Relaxed point defects in NaSr3SiS3 (Pban)

Each is one defect in a periodic cell, named by the atoms that it adds and removes. Nearby atoms may have rearranged, and its site needn't be the most stable one. Unless it was free, the lattice is the bulk crystal's, which may come from another functional.

One S vacancy (Na16S47Si16Sr48), relaxed in r2SCAN:
127
Lattice="-12.0805 0 0 18.1208 11.9838 0 0 0 -23.6117" pbc="T T T"
Si -8.346 2.138 -22.737
Si -2.337 2.162 -22.706
Si -0.667 3.849 -22.708
Si 5.387 3.851 -22.739
Si 8.393 8.103 -22.74
Si 2.349 8.152 -22.723
Si 6.704 9.777 -22.742
Si 12.758 9.842 -22.725
Na -5.401 1.155 -22.104
Na -3.654 4.836 -22.101
Na 2.379 4.778 -22.085
Na 5.396 7.133 -22.102
Na -0.637 7.163 -22.101
Na 9.64 10.827 -22.09
Na 15.77 10.843 -22.083
Na 0.564 1.192 -21.957
S -5.911 1.422 -19.351
Sr -8.894 1.56 -19.391
Sr -2.937 1.573 -19.362
Sr 5.922 4.432 -19.366
Sr -0.135 4.457 -19.356
S 5.909 7.412 -19.354
Sr 2.9 7.556 -19.365
Sr 8.942 7.554 -19.367
Sr 6.157 10.377 -19.392
Sr 12.196 10.413 -19.366
S -3.154 4.571 -19.348
S 2.881 4.551 -19.347
S -0.128 7.412 -19.349
S 9.18 10.559 -19.342
S 15.23 10.567 -19.34
S -9.045 1.521 -16.376
S 5.989 4.473 -16.354
S 2.974 7.514 -16.352
S 9.012 7.514 -16.353
S 6.078 10.487 -16.374
Sr 9.096 10.507 -16.35
S 12.117 10.469 -16.351
Sr -6.01 1.48 -16.343
S -2.99 1.521 -16.347
Sr 0.02 1.494 -16.305
Sr -3.069 4.516 -16.347
S -0.048 4.479 -16.346
Sr 2.972 4.516 -16.349
Sr -0.046 7.477 -16.344
Sr 5.994 7.474 -16.35
Sr 15.135 10.508 -16.348
Sr -9.056 1.505 -13.321
S -6.04 1.497 -13.323
Sr -3.022 1.505 -13.314
S 0.002 1.499 -13.317
S -3.035 4.501 -13.322
Sr -0.015 4.498 -13.313
S 3.005 4.5 -13.323
Sr 6.025 4.494 -13.322
S -0.013 7.491 -13.32
Sr 3.007 7.497 -13.32
S 6.027 7.491 -13.326
Sr 9.047 7.497 -13.322
Sr 6.045 10.484 -13.321
S 9.064 10.495 -13.324
Sr 12.086 10.485 -13.319
S 15.108 10.494 -13.321
S -9.074 1.496 -10.297
Sr -6.053 1.504 -10.29
S -3.033 1.495 -10.294
Sr -0.012 1.505 -10.285
Sr -3.013 4.492 -10.292
S 0.008 4.501 -10.294
Sr 3.028 4.492 -10.291
S 6.048 4.501 -10.3
Sr 0.009 7.497 -10.29
S 3.029 7.487 -10.297
Sr 6.049 7.497 -10.293
S 9.069 7.488 -10.301
S 6.029 10.494 -10.298
Sr 9.049 10.484 -10.292
S 12.069 10.493 -10.297
Sr 15.089 10.483 -10.29
Sr -9.101 1.479 -7.26
S -6.082 1.521 -7.266
Sr -3.06 1.479 -7.262
S -0.041 1.521 -7.26
S -2.976 4.472 -7.27
Sr 0.043 4.515 -7.263
S 3.063 4.472 -7.265
Sr 6.083 4.515 -7.268
S 0.046 7.513 -7.267
Sr 3.064 7.471 -7.264
S 6.084 7.514 -7.27
Sr 9.104 7.472 -7.27
Sr 6 10.506 -7.263
S 9.019 10.466 -7.266
Sr 12.041 10.507 -7.263
S 15.06 10.465 -7.263
S -9.181 1.423 -4.253
S -3.135 1.426 -4.259
Sr -6.149 1.566 -4.251
Sr -2.901 4.431 -4.259
Sr 3.142 4.426 -4.252
S 0.13 4.567 -4.259
S 6.168 4.566 -4.273
S 3.148 7.417 -4.261
S 9.194 7.417 -4.279
Sr 0.12 7.557 -4.256
Sr 6.164 7.553 -4.254
Sr 8.949 10.417 -4.251
S 5.92 10.558 -4.26
S 11.961 10.56 -4.261
Sr -0.11 1.565 -4.244
Sr 14.989 10.42 -4.249
Na -9.708 1.162 -1.494
Na -3.632 1.181 -1.52
Na 0.642 4.814 -1.52
Na 6.695 4.838 -1.535
Na 9.701 7.142 -1.541
Na 3.657 7.164 -1.521
Na 5.422 10.79 -1.519
Na 11.444 10.821 -1.519
Si -6.685 2.168 -0.895
Si 3.711 3.839 -0.877
Si -2.322 3.85 -0.875
Si 6.735 8.08 -0.895
Si 0.688 8.154 -0.878
Si 8.376 9.801 -0.883
Si 14.434 9.849 -0.866
Si -0.662 2.143 -0.839
